Relaxed crystal structures

K2Mn2(SO4)3 (P212121), relaxed in r2SCAN+U:
{"group": "P2_12_12_1", "cell": {"a": 10.054, "b": 10.085, "c": 10.128}, "sites": [["K", "4a", 0.0583, 0.0348, 0.0584], ["K", "4a", 0.1918, 0.3291, 0.6872], ["Mn", "4a", 0.0792, 0.8907, 0.4052], ["Mn", "4a", 0.1635, 0.689, 0.8456], ["S", "4a", 0.0269, 0.2098, 0.3723], ["S", "4a", 0.1322, 0.9978, 0.7119], ["S", "4a", 0.2403, 0.3845, 0.0114], ["O", "4a", 0.0067, 0.5724, 0.1681], ["O", "4a", 0.0204, 0.2986, 0.2574], ["O", "4a", 0.0257, 0.0965, 0.6935], ["O", "4a", 0.0711, 0.7568, 0.0293], ["O", "4a", 0.0815, 0.8873, 0.7941], ["O", "4a", 0.105, 0.33, 0.9924], ["O", "4a", 0.1629, 0.2136, 0.4279], ["O", "4a", 0.1647, 0.6959, 0.433], ["O", "4a", 0.1776, 0.9457, 0.5827], ["O", "4a", 0.2197, 0.6133, 0.6516], ["O", "4a", 0.246, 0.0638, 0.7769], ["O", "4a", 0.248, 0.522, 0.9598]]}

Mn2(SO4)3 (P1), relaxed in r2SCAN+U:
{"group": "P1", "cell": {"a": 8.171, "b": 8.181, "c": 8.773, "alpha": 115.97, "beta": 92.06, "gamma": 119.21}, "sites": [["Mn", "1a", 0, 0, 0], ["Mn", "1a", 0.2029, 0.4053, 0.6091], ["Mn", "1a", 0.512, 0.0222, 0.5213], ["Mn", "1a", 0.7152, 0.4271, 0.1311], ["S", "1a", 0.1125, 0.515, 0.3271], ["S", "1a", 0.3122, 0.2116, 0.8222], ["S", "1a", 0.3917, 0.211, 0.3216], ["S", "1a", 0.6166, 0.9426, 0.8223], ["S", "1a", 0.8172, 0.907, 0.3016], ["S", "1a", 0.8986, 0.4922, 0.7924], ["O", "1a", 0.0094, 0.0619, 0.4408], ["O", "1a", 0.0344, 0.4167, 0.755], ["O", "1a", 0.0721, 0.4643, 0.471], ["O", "1a", 0.0785, 0.3265, 0.1658], ["O", "1a", 0.1155, 0.1132, 0.8465], ["O", "1a", 0.2408, 0.0825, 0.1445], ["O", "1a", 0.3193, 0.7014, 0.3859], ["O", "1a", 0.3304, 0.0413, 0.6898], ["O", "1a", 0.3406, 0.3714, 0.7704], ["O", "1a", 0.3561, 0.0477, 0.3716], ["O", "1a", 0.3694, 0.3831, 0.4566], ["O", "1a", 0.4137, 0.7628, 0.768], ["O", "1a", 0.4634, 0.3397, 0.9985], ["O", "1a", 0.5877, 0.3177, 0.3072], ["O", "1a", 0.6589, 0.0059, 0.6854], ["O", "1a", 0.6673, 0.134, 0.9973], ["O", "1a", 0.6804, 0.9734, 0.3388], ["O", "1a", 0.7081, 0.333, 0.6388], ["O", "1a", 0.7282, 0.6895, 0.2863], ["O", "1a", 0.7492, 0.8722, 0.8393], ["O", "1a", 0.8396, 0.8731, 0.124], ["O", "1a", 0.8613, 0.4952, 0.9542], ["O", "1a", 0.9778, 0.5774, 0.2967], ["O", "1a", 0.9834, 0.7047, 0.81]]}

MnSO4 (C2221), relaxed in r2SCAN+U:
{"group": "C222_1", "cell": {"a": 5.236, "b": 7.753, "c": 7.691}, "sites": [["Mn", "4b", 0, 0.2046, 0.25], ["S", "4a", 0.4034, 0, 0], ["O", "8c", 0.2424, 0.0104, 0.1582], ["O", "8c", 0.5643, 0.1561, 0.9824]]}

MnO(SO4) (Pnma), relaxed in r2SCAN+U:
{"group": "Pnma", "cell": {"a": 6.864, "b": 6.189, "c": 7.143}, "sites": [["Mn", "4c", 0.126, 0.25, 0.245], ["S", "4c", 0.8723, 0.25, 0.8731], ["O", "4c", 0.6959, 0.25, 0.9903], ["O", "4c", 0.0554, 0.25, 0.9858], ["O", "8d", 0.1252, 0.564, 0.2546], ["O", "4c", 0.3757, 0.25, 0.1827]]}

Mn2(SO4)3 (P21/c), relaxed in r2SCAN+U:
{"group": "P2_1/n", "cell": {"a": 8.485, "b": 8.522, "c": 11.371, "beta": 91.38}, "sites": [["Mn", "4e", 0.2487, 0.4677, 0.1169], ["Mn", "4e", 0.7551, 0.4703, 0.3834], ["S", "4e", 0.1215, 0.1226, 0.1402], ["S", "4e", 0.6115, 0.1248, 0.3472], ["S", "4e", 0.0523, 0.2438, 0.4917], ["O", "4e", 0.9606, 0.1253, 0.0941], ["O", "4e", 0.1328, 1.008, 0.2376], ["O", "4e", 0.2364, 0.0766, 0.0495], ["O", "4e", 0.1735, 0.2772, 0.1888], ["O", "4e", 0.0469, 0.5828, 0.1915], ["O", "4e", 0.457, 0.3676, 0.0551], ["O", "4e", 0.3013, 0.6674, 0.0525], ["O", "4e", 0.1334, 0.4054, 0.9741], ["O", "4e", 0.6097, 0.1408, 0.0819], ["O", "4e", 0.8671, 0.7958, 0.1749], ["O", "4e", 0.5326, 0.8196, 0.1055], ["O", "4e", 0.732, 0.0324, 0.2839]]}

MnO2 (P-3), relaxed in r2SCAN+U:
{"group": "P-3", "cell": {"a": 7.456, "c": 4.258}, "sites": [["Mn", "6g", 0.4219, 0.1413, 0.003], ["Mn", "1b", 0, 0, 0.5], ["O", "6g", 0.2396, 0.1925, 0.2496], ["O", "6g", 0.096, 0.476, 0.2183], ["O", "2d", "2/3", "1/3", 0.2241]]}

KMn3O6 (P21/c), relaxed in r2SCAN+U:
{"group": "P2_1/c", "cell": {"a": 7.889, "b": 12.683, "c": 5.689, "beta": 99.68}, "sites": [["K", "4e", 0.6271, 0.1079, 0.2786], ["Mn", "4e", 0.2835, 0.2518, 0.1973], ["Mn", "4e", 0.0813, 0.0886, 0.8999], ["Mn", "4e", 0.0867, 0.0866, 0.3967], ["O", "4e", 0.4346, 0.2498, 0.9829], ["O", "4e", 0.1084, 0.2593, 0.9069], ["O", "4e", 0.2523, 0.1013, 0.1892], ["O", "4e", 0.249, 0.0991, 0.6895], ["O", "4e", 0.926, 0.0811, 0.1159], ["O", "4e", 0.9193, 0.0669, 0.6029]]}

KMn5O10 (P21/c), relaxed in r2SCAN+U:
{"group": "P2_1/c", "cell": {"a": 8.048, "b": 20.963, "c": 5.702, "beta": 100.73}, "sites": [["K", "4e", 0.7758, 0.1549, 0.5792], ["Mn", "4e", 0.4545, 0.2511, 0.4951], ["Mn", "4e", 0.2611, 0.151, 0.1942], ["Mn", "4e", 0.2646, 0.1502, 0.6949], ["Mn", "4e", 0.0932, 0.0482, 0.3977], ["Mn", "4e", 0.0936, 0.0481, 0.9015], ["O", "4e", 0.6023, 0.2499, 0.2841], ["O", "4e", 0.2811, 0.2552, 0.1998], ["O", "4e", 0.4223, 0.1602, 0.486], ["O", "4e", 0.421, 0.1594, 0.9868], ["O", "4e", 0.1016, 0.1397, 0.4055], ["O", "4e", 0.1011, 0.1396, 0.8981], ["O", "4e", 0.2454, 0.0504, 0.1895], ["O", "4e", 0.2503, 0.0568, 0.6909], ["O", "4e", 0.9305, 0.0427, 0.1071], ["O", "4e", 0.9307, 0.0424, 0.6063]]}

Mn2(SO4)3 (P212121), relaxed in r2SCAN+U:
{"group": "P2_12_12_1", "cell": {"a": 9.731, "b": 9.35, "c": 9.887}, "sites": [["Mn", "4a", 0.0879, 0.8748, 0.3955], ["Mn", "4a", 0.1586, 0.6838, 0.8482], ["S", "4a", 0.0358, 0.2077, 0.3721], ["S", "4a", 0.1313, 0.9833, 0.6938], ["S", "4a", 0.233, 0.3855, 0.0029], ["O", "4a", 0.0037, 0.5555, 0.1504], ["O", "4a", 0.0238, 0.29, 0.2462], ["O", "4a", 0.013, 0.0796, 0.6846], ["O", "4a", 0.0479, 0.7706, 0.0226], ["O", "4a", 0.0814, 0.852, 0.7635], ["O", "4a", 0.0954, 0.3273, 0.9834], ["O", "4a", 0.1851, 0.2056, 0.4069], ["O", "4a", 0.1677, 0.6905, 0.4117], ["O", "4a", 0.1801, 0.9436, 0.5546], ["O", "4a", 0.2197, 0.6165, 0.6421], ["O", "4a", 0.2448, 0.0516, 0.762], ["O", "4a", 0.2416, 0.537, 0.954]]}

Mn2(SO4)3 (P-1), relaxed in r2SCAN+U:
{"group": "P-1", "cell": {"a": 8.279, "b": 8.202, "c": 8.683, "alpha": 114.25, "beta": 92.26, "gamma": 121.14}, "sites": [["Mn", "2i", 0.6414, 0.7886, 0.9354], ["Mn", "2i", 0.1511, 0.8081, 0.4569], ["S", "2i", 0.7515, 0.2981, 0.2542], ["S", "2i", 0.9574, -0.0031, 0.7553], ["S", "2i", 0.4664, 0.719, 0.2568], ["O", "2i", 0.7126, 0.1152, 0.0898], ["O", "2i", 0.7594, 0.9009, 0.7811], ["O", "2i", 0.8875, 0.8692, 0.0682], ["O", "2i", 0.3824, 0.6385, 0.7671], ["O", "2i", 0.4948, 0.6948, 0.0818], ["O", "2i", 0.6193, 0.4925, 0.7542], ["O", "2i", 0.9598, 0.4894, 0.3096], ["O", "2i", 0.9682, 0.8233, 0.6273], ["O", "2i", 1.0105, 0.8438, 0.3013], ["O", "2i", 0.2843, 0.7592, 0.6025], ["O", "2i", 0.3435, 0.7989, 0.2959], ["O", "2i", 0.3321, 0.1211, 0.6008]]}
